Relaxed structures: I4/mcm Mo2B(001) on Im-3m W(110)

2 cells of Mo2B(001) on 9 of W(110), with [110] along [1-12]; the film is strained by +4.9% and −1.1% in the plane and −1.4% along its normal. The learned potential PET-MAD placed the film on the substrate, for up to three pairs of terminations. DFT then relaxed up to 6 Å on each side of the interface, with the rest of the substrate held and the rest of the film rigid, and the same atoms of each slab alone.

The interface (20 B, 40 Mo and 54 W atoms), relaxed in r2SCAN+rVV10:
114
Lattice="0 7.7376 0 -8.2069 0 0 0 0 38.4" pbc="T T F"
W -7.294 1.292 7.486
W -4.559 1.292 7.486
W -1.823 1.292 7.486
W -8.206 3.872 7.486
W -5.47 3.872 7.486
W -2.735 3.872 7.486
W -6.382 6.451 7.486
W -3.647 6.451 7.486
W -0.911 6.451 7.486
W -8.206 0.001 9.637
W -5.47 0.001 9.637
W -2.734 0.001 9.637
W -6.382 2.58 9.637
W -3.646 2.58 9.637
W -0.911 2.58 9.637
W -7.294 5.16 9.637
W -4.558 5.16 9.637
W -1.823 5.16 9.637
W -7.295 1.29 11.865
W -4.559 1.29 11.865
W -1.824 1.29 11.865
W -5.471 3.869 11.865
W -2.736 3.869 11.865
W 0 3.869 11.865
W -6.383 6.448 11.865
W -3.647 6.448 11.865
W -0.912 6.448 11.865
W -5.473 0.004 14.099
W -2.739 0.002 14.095
W 0 0.001 14.096
W -6.382 2.579 14.098
W -3.648 2.58 14.102
W -0.913 2.58 14.099
W -7.296 5.159 14.097
W -4.557 5.158 14.095
W -1.823 5.156 14.099
W -7.298 1.294 16.333
W -4.566 1.301 16.35
W -1.822 1.287 16.325
W -8.204 3.868 16.332
W -5.473 3.873 16.325
W -2.73 3.86 16.349
W -3.648 6.449 16.294
W -0.906 6.425 16.329
W -6.39 6.475 16.329
W -7.314 5.19 18.55
W -4.578 5.229 18.475
W -2.719 7.668 18.476
W -5.483 0.092 18.637
W -0.908 2.527 18.584
W -6.388 2.639 18.588
W -3.645 2.576 18.611
W -1.813 5.071 18.636
W -8.191 7.714 18.55
B -1.52 0.785 20.132
B -5.783 4.396 20.134
Mo -7.629 1.271 20.913
Mo -7.877 3.908 20.914
Mo -0.982 6.415 20.863
Mo -6.319 6.5 20.865
Mo -3.648 0.095 20.955
Mo -5.086 2.421 21.005
Mo -2.211 2.764 21.007
Mo -3.65 5.092 20.952
B -1.574 0.696 21.939
B -5.724 4.487 21.942
B -5.736 0.611 22.309
B -1.563 4.574 22.311
Mo -7.836 0.032 23.267
Mo -3.583 1.278 23.29
Mo -0.932 2.527 23.302
Mo -6.367 2.657 23.302
Mo -3.716 3.908 23.288
Mo -7.669 5.152 23.267
Mo -5.039 6.363 23.279
Mo -2.26 6.56 23.279
B -5.712 0.641 24.236
B -1.587 4.544 24.236
B -1.597 0.658 24.676
B -5.703 4.526 24.675
Mo -3.708 0.041 25.627
Mo -7.696 1.273 25.626
Mo -5.045 2.523 25.628
Mo -2.253 2.664 25.625
Mo -7.812 3.909 25.627
Mo -3.592 5.142 25.626
Mo -0.942 6.391 25.628
Mo -6.356 6.532 25.625
B -1.598 0.657 26.609
B -5.702 4.526 26.609
B -5.702 0.657 27.004
B -1.599 4.526 27.004
Mo -7.8 0.041 27.994
Mo -3.602 1.272 27.994
Mo -0.941 2.545 27.975
Mo -6.362 2.639 27.974
Mo -3.697 3.91 27.994
Mo -7.706 5.141 27.994
Mo -5.044 6.413 27.975
Mo -2.258 6.507 27.974
B -5.703 0.657 29.009
B -1.6 4.525 29.009
B -1.598 0.657 29.203
B -5.701 4.526 29.203
Mo -3.616 0.064 30.247
Mo -7.79 1.246 30.248
Mo -7.719 3.933 30.247
Mo -3.686 5.115 30.248
Mo -5.082 2.551 30.251
Mo -2.227 2.631 30.252
Mo -0.978 6.42 30.251
Mo -6.33 6.5 30.252
B -1.6 0.656 30.962
B -5.703 4.524 30.962

The strained slab of I4/mcm Mo2B(001) alone (20 B and 40 Mo atoms), relaxed in r2SCAN+rVV10:
60
Lattice="0 7.7376 0 -8.2069 0 0 0 0 24" pbc="T T F"
B -1.598 0.665 6.626
B -5.701 4.534 6.626
Mo -3.64 0.05 7.369
Mo -7.761 1.28 7.368
Mo -5.074 2.549 7.357
Mo -2.224 2.65 7.357
Mo -7.744 3.92 7.369
Mo -3.658 5.149 7.368
Mo -0.97 6.419 7.357
Mo -6.327 6.519 7.356
B -1.597 0.665 8.421
B -5.701 4.534 8.42
B -5.701 0.665 8.61
B -1.597 4.534 8.61
Mo -7.798 0.066 9.631
Mo -3.603 1.264 9.632
Mo -3.694 3.935 9.631
Mo -7.707 5.133 9.631
Mo -0.948 2.548 9.656
Mo -6.349 2.651 9.657
Mo -5.052 6.417 9.656
Mo -2.246 6.52 9.657
B -5.7 0.666 10.64
B -1.597 4.535 10.64
B -1.598 0.665 11.046
B -5.702 4.534 11.046
Mo -3.708 0.048 11.999
Mo -7.695 1.281 11.998
Mo -5.045 2.53 11.999
Mo -2.252 2.671 11.996
Mo -7.811 3.917 11.999
Mo -3.592 5.149 11.998
Mo -0.941 6.399 11.999
Mo -6.356 6.54 11.996
B -1.597 0.665 12.981
B -5.701 4.533 12.981
B -5.702 0.665 13.376
B -1.598 4.534 13.376
Mo -6.361 2.646 14.345
Mo -0.94 2.552 14.347
Mo -5.044 6.421 14.347
Mo -2.258 6.515 14.345
Mo -7.799 0.049 14.366
Mo -3.602 1.279 14.366
Mo -3.696 3.917 14.366
Mo -7.705 5.148 14.366
B -5.703 0.664 15.38
B -1.599 4.533 15.38
B -1.597 0.665 15.575
B -5.701 4.534 15.575
Mo -3.615 0.071 16.619
Mo -7.789 1.254 16.62
Mo -5.081 2.559 16.622
Mo -2.226 2.639 16.623
Mo -7.719 3.94 16.619
Mo -3.686 5.122 16.62
Mo -0.978 6.428 16.622
Mo -6.33 6.508 16.623
B -1.599 0.663 17.334
B -5.703 4.532 17.334

The interface (20 B, 40 Mo and 54 W atoms), relaxed in r2SCAN+rVV10:
114
Lattice="0 7.7376 0 -8.2069 0 0 0 0 38.4" pbc="T T F"
W -7.294 1.292 7.539
W -4.559 1.292 7.539
W -1.823 1.292 7.539
W -8.206 3.872 7.539
W -5.47 3.872 7.539
W -2.735 3.872 7.539
W -6.382 6.451 7.539
W -3.647 6.451 7.539
W -0.911 6.451 7.539
W -8.206 0.001 9.69
W -5.47 0.001 9.69
W -2.734 0.001 9.69
W -6.382 2.58 9.69
W -3.646 2.58 9.69
W -0.911 2.58 9.69
W -7.294 5.16 9.69
W -4.558 5.16 9.69
W -1.823 5.16 9.69
W -7.295 1.29 11.918
W -4.559 1.29 11.918
W -1.824 1.29 11.918
W -5.471 3.869 11.918
W -2.736 3.869 11.918
W 0 3.869 11.918
W -6.383 6.448 11.918
W -3.647 6.448 11.918
W -0.912 6.448 11.918
W -2.735 0.007 14.147
W -3.647 2.583 14.146
W -0.908 2.586 14.15
W -4.561 5.162 14.148
W -1.82 5.166 14.146
W -8.204 0.01 14.151
W -5.473 0.006 14.15
W -6.383 2.584 14.154
W -7.295 5.165 14.151
W -7.293 1.298 16.405
W -4.56 1.287 16.386
W -1.82 1.319 16.383
W -8.198 3.879 16.396
W -5.471 3.877 16.372
W -2.73 3.878 16.367
W -6.387 6.465 16.392
W -3.647 6.464 16.365
W -0.909 6.463 16.375
W -2.742 0.034 18.587
W -6.31 2.604 18.628
W -3.629 2.602 18.584
W -7.287 5.172 18.625
W -4.528 5.176 18.575
W -1.848 5.187 18.575
W -0.063 7.731 18.606
W -0.907 2.651 18.663
W -5.453 7.702 18.66
Mo -4.588 1.36 20.864
Mo -1.786 1.404 20.877
Mo -3.058 3.914 20.877
Mo -0.536 5.219 20.927
Mo -5.819 5.294 20.928
Mo -3.284 6.566 20.889
Mo -7.183 0.076 20.958
Mo -7.364 2.751 20.99
B -5.206 3.32 21.911
B -1.132 7.203 21.905
B -1.169 3.315 22.241
B -5.194 7.208 22.236
Mo -3.101 0.087 23.234
Mo -3.258 2.703 23.24
Mo -4.553 5.181 23.236
Mo -1.796 5.348 23.235
Mo -7.338 6.564 23.245
Mo -0.46 1.311 23.251
Mo -5.889 1.485 23.254
Mo -7.223 3.974 23.258
B -1.14 3.325 24.184
B -5.219 7.202 24.182
B -5.235 3.333 24.625
B -1.118 7.202 24.619
Mo -7.215 0.078 25.576
Mo -4.563 1.321 25.59
Mo -1.788 1.475 25.592
Mo -7.343 2.716 25.577
Mo -3.105 3.945 25.568
Mo -0.472 5.189 25.583
Mo -5.881 5.343 25.583
Mo -3.242 6.59 25.568
B -5.227 3.333 26.586
B -1.123 7.202 26.586
B -1.123 3.333 26.942
B -5.226 7.202 26.942
Mo -3.138 0.076 27.936
Mo -5.888 1.442 27.92
Mo -0.463 1.355 27.92
Mo -3.211 2.72 27.935
Mo -7.242 3.945 27.936
Mo -4.566 5.223 27.92
Mo -1.785 5.311 27.92
Mo -7.315 6.589 27.935
B -1.123 3.333 28.991
B -5.227 7.202 28.991
B -5.226 3.333 29.103
B -1.122 7.202 29.103
Mo -7.282 0.072 30.24
Mo -4.558 1.401 30.218
Mo -1.788 1.399 30.22
Mo -7.276 2.724 30.241
Mo -3.179 3.941 30.24
Mo -5.892 5.268 30.22
Mo -0.454 5.27 30.218
Mo -3.172 6.592 30.241
B -1.127 3.335 30.845
B -5.23 7.204 30.845
B -5.228 3.332 30.901
B -1.125 7.201 30.901

The strained slab of I4/mcm Mo2B(001) alone (20 B and 40 Mo atoms), relaxed in r2SCAN+rVV10:
60
Lattice="0 7.7376 0 -8.2069 0 0 0 0 23.04" pbc="T T F"
Mo -4.562 1.308 6.548
Mo -1.775 1.599 6.548
Mo -0.457 5.177 6.548
Mo -5.879 5.468 6.548
Mo -7.113 0.155 6.559
Mo -7.43 2.754 6.558
Mo -3.01 4.023 6.559
Mo -3.326 6.623 6.558
B -5.22 3.389 7.337
B -1.116 7.257 7.337
B -1.117 3.388 7.871
B -5.22 7.257 7.871
Mo -3.097 0.109 8.793
Mo -0.473 1.369 8.8
Mo -5.863 1.539 8.799
Mo -3.24 2.798 8.793
Mo -7.2 3.978 8.793
Mo -4.577 5.238 8.799
Mo -1.759 5.408 8.799
Mo -7.343 6.667 8.793
B -1.116 3.388 9.785
B -5.22 7.257 9.785
B -5.22 3.388 10.207
B -1.116 7.257 10.207
Mo -7.207 0.137 11.148
Mo -4.555 1.378 11.149
Mo -1.781 1.53 11.149
Mo -7.336 2.772 11.148
Mo -3.103 4.005 11.148
Mo -0.451 5.247 11.149
Mo -5.884 5.399 11.149
Mo -3.232 6.64 11.148
B -5.219 3.388 12.155
B -1.116 7.257 12.155
B -1.116 3.389 12.512
B -5.219 7.258 12.512
Mo -3.131 0.132 13.505
Mo -0.456 1.41 13.49
Mo -5.881 1.498 13.489
Mo -3.204 2.776 13.505
Mo -7.234 4 13.505
Mo -4.559 5.279 13.49
Mo -1.778 5.367 13.489
Mo -7.307 6.644 13.505
B -1.116 3.388 14.561
B -5.22 7.257 14.561
B -5.218 3.389 14.673
B -1.115 7.258 14.673
Mo -7.275 0.128 15.81
Mo -4.551 1.456 15.787
Mo -1.781 1.455 15.789
Mo -7.269 2.779 15.811
Mo -3.172 3.997 15.81
Mo -5.884 5.324 15.789
Mo -0.447 5.325 15.787
Mo -3.165 6.648 15.811
B -1.12 3.39 16.415
B -5.223 7.259 16.415
B -5.221 3.388 16.471
B -1.117 7.256 16.471

The interface (20 B, 40 Mo and 54 W atoms), relaxed in r2SCAN+rVV10:
114
Lattice="0 7.7376 0 -8.2069 0 0 0 0 35.84" pbc="T T F"
W -7.294 1.292 6.534
W -4.559 1.292 6.534
W -1.823 1.292 6.534
W -8.206 3.872 6.534
W -5.47 3.872 6.534
W -2.735 3.872 6.534
W -6.382 6.451 6.534
W -3.647 6.451 6.534
W -0.911 6.451 6.534
W -8.206 0.001 8.685
W -5.47 0.001 8.685
W -2.734 0.001 8.685
W -6.382 2.58 8.685
W -3.646 2.58 8.685
W -0.911 2.58 8.685
W -7.294 5.16 8.685
W -4.558 5.16 8.685
W -1.823 5.16 8.685
W -7.295 1.29 10.913
W -4.559 1.29 10.913
W -1.824 1.29 10.913
W -5.471 3.869 10.913
W -2.736 3.869 10.913
W 0 3.869 10.913
W -6.383 6.448 10.913
W -3.647 6.448 10.913
W -0.912 6.448 10.913
W -8.205 0.002 13.149
W -5.474 0.001 13.147
W -2.733 0.001 13.146
W -6.386 2.578 13.146
W -3.645 2.578 13.148
W -0.914 2.577 13.149
W -7.297 5.158 13.141
W -4.559 5.158 13.144
W -1.822 5.159 13.141
W -7.302 1.28 15.404
W -4.559 1.289 15.373
W -1.817 1.3 15.404
W -5.48 3.85 15.379
W -2.744 3.887 15.362
W -0.006 3.857 15.368
W -6.374 6.429 15.361
W -3.639 6.466 15.379
W -0.907 6.46 15.367
W -3.643 2.631 17.571
W -0.942 2.628 17.634
W -7.291 5.043 17.561
W -1.83 5.275 17.561
W -8.176 7.69 17.627
W -5.476 7.683 17.569
W -2.755 0.094 17.662
W -6.364 2.483 17.662
W -4.56 5.157 17.662
B -4.556 1.283 19.152
B -0.457 5.141 19.321
B -0.453 1.284 19.362
B -4.559 5.151 19.751
Mo -2.517 4.473 20.017
Mo -6.601 5.825 20.017
Mo -6.599 0.682 20.104
Mo -2.514 1.881 20.105
Mo -5.223 3.23 20.097
Mo -3.889 7.071 20.093
Mo -1.176 7.083 20.141
Mo -7.934 3.214 20.15
B -4.557 1.28 21.138
B -0.455 5.15 21.144
B -0.454 1.279 21.269
B -4.556 5.15 21.471
Mo -2.512 0.63 22.433
Mo -6.601 1.929 22.434
Mo -3.895 3.124 22.444
Mo -1.126 3.251 22.438
Mo -6.678 4.568 22.432
Mo -2.436 5.732 22.432
Mo -7.987 7.047 22.436
Mo -5.218 7.174 22.445
B -4.556 5.15 23.395
B -0.453 1.281 23.476
B -4.558 1.28 23.813
B -0.455 5.149 23.806
Mo -6.668 0.663 24.78
Mo -2.448 1.895 24.779
Mo -8.005 3.145 24.78
Mo -5.212 3.286 24.778
Mo -2.564 4.532 24.78
Mo -6.551 5.764 24.779
Mo -3.901 7.014 24.78
Mo -1.109 7.155 24.778
B -4.557 1.28 25.76
B -0.453 5.149 25.76
B -0.454 1.278 26.155
B -4.558 5.147 26.155
Mo -2.562 0.676 27.137
Mo -6.553 1.882 27.135
Mo -3.915 3.14 27.135
Mo -1.098 3.286 27.133
Mo -6.665 4.545 27.137
Mo -2.449 5.75 27.135
Mo -8.019 7.009 27.135
Mo -5.202 7.155 27.133
B -0.455 1.28 28.09
B -4.559 5.149 28.09
B -4.564 1.28 28.684
B -0.46 5.149 28.684
Mo -6.755 0.673 29.354
Mo -2.366 1.871 29.36
Mo -7.995 3.084 29.37
Mo -5.232 3.349 29.371
Mo -2.651 4.542 29.354
Mo -6.47 5.74 29.36
Mo -3.891 6.953 29.37
Mo -1.129 7.218 29.371

The strained slab of I4/mcm Mo2B(001) alone (20 B and 40 Mo atoms), relaxed in r2SCAN+rVV10:
60
Lattice="0 7.7376 0 -8.2069 0 0 0 0 23.04" pbc="T T F"
B -4.557 1.281 6.521
B -0.453 5.149 6.521
B -0.453 1.281 6.566
B -4.556 5.15 6.566
Mo -6.613 0.645 7.211
Mo -2.5 1.917 7.211
Mo -7.968 3.214 7.242
Mo -5.248 3.216 7.242
Mo -2.509 4.514 7.211
Mo -6.604 5.786 7.211
Mo -3.864 7.083 7.242
Mo -1.145 7.085 7.242
B -4.556 1.281 8.341
B -0.453 5.15 8.341
B -0.453 1.281 8.472
B -4.556 5.15 8.472
Mo -2.538 0.693 9.522
Mo -6.575 1.868 9.522
Mo -3.906 3.168 9.544
Mo -1.103 3.262 9.544
Mo -6.642 4.562 9.522
Mo -2.471 5.737 9.522
Mo -8.009 7.037 9.544
Mo -5.207 7.131 9.544
B -0.453 1.281 10.557
B -4.556 5.15 10.557
B -4.558 1.281 10.912
B -0.455 5.149 10.912
Mo -6.668 0.664 11.885
Mo -2.448 1.896 11.884
Mo -8.005 3.146 11.885
Mo -5.212 3.287 11.883
Mo -2.564 4.532 11.885
Mo -6.551 5.765 11.884
Mo -3.901 7.014 11.885
Mo -1.109 7.155 11.883
B -4.557 1.28 12.865
B -0.453 5.149 12.865
B -0.454 1.279 13.26
B -4.557 5.148 13.26
Mo -2.562 0.676 14.242
Mo -6.553 1.882 14.24
Mo -3.915 3.141 14.24
Mo -1.098 3.287 14.238
Mo -6.665 4.545 14.242
Mo -2.449 5.751 14.24
Mo -8.019 7.01 14.24
Mo -5.201 7.155 14.238
B -0.455 1.281 15.195
B -4.559 5.149 15.195
B -4.564 1.281 15.789
B -0.46 5.149 15.789
Mo -6.754 0.674 16.459
Mo -2.366 1.871 16.465
Mo -7.995 3.084 16.475
Mo -5.232 3.349 16.476
Mo -2.651 4.543 16.459
Mo -6.47 5.74 16.465
Mo -3.891 6.953 16.475
Mo -1.129 7.218 16.476
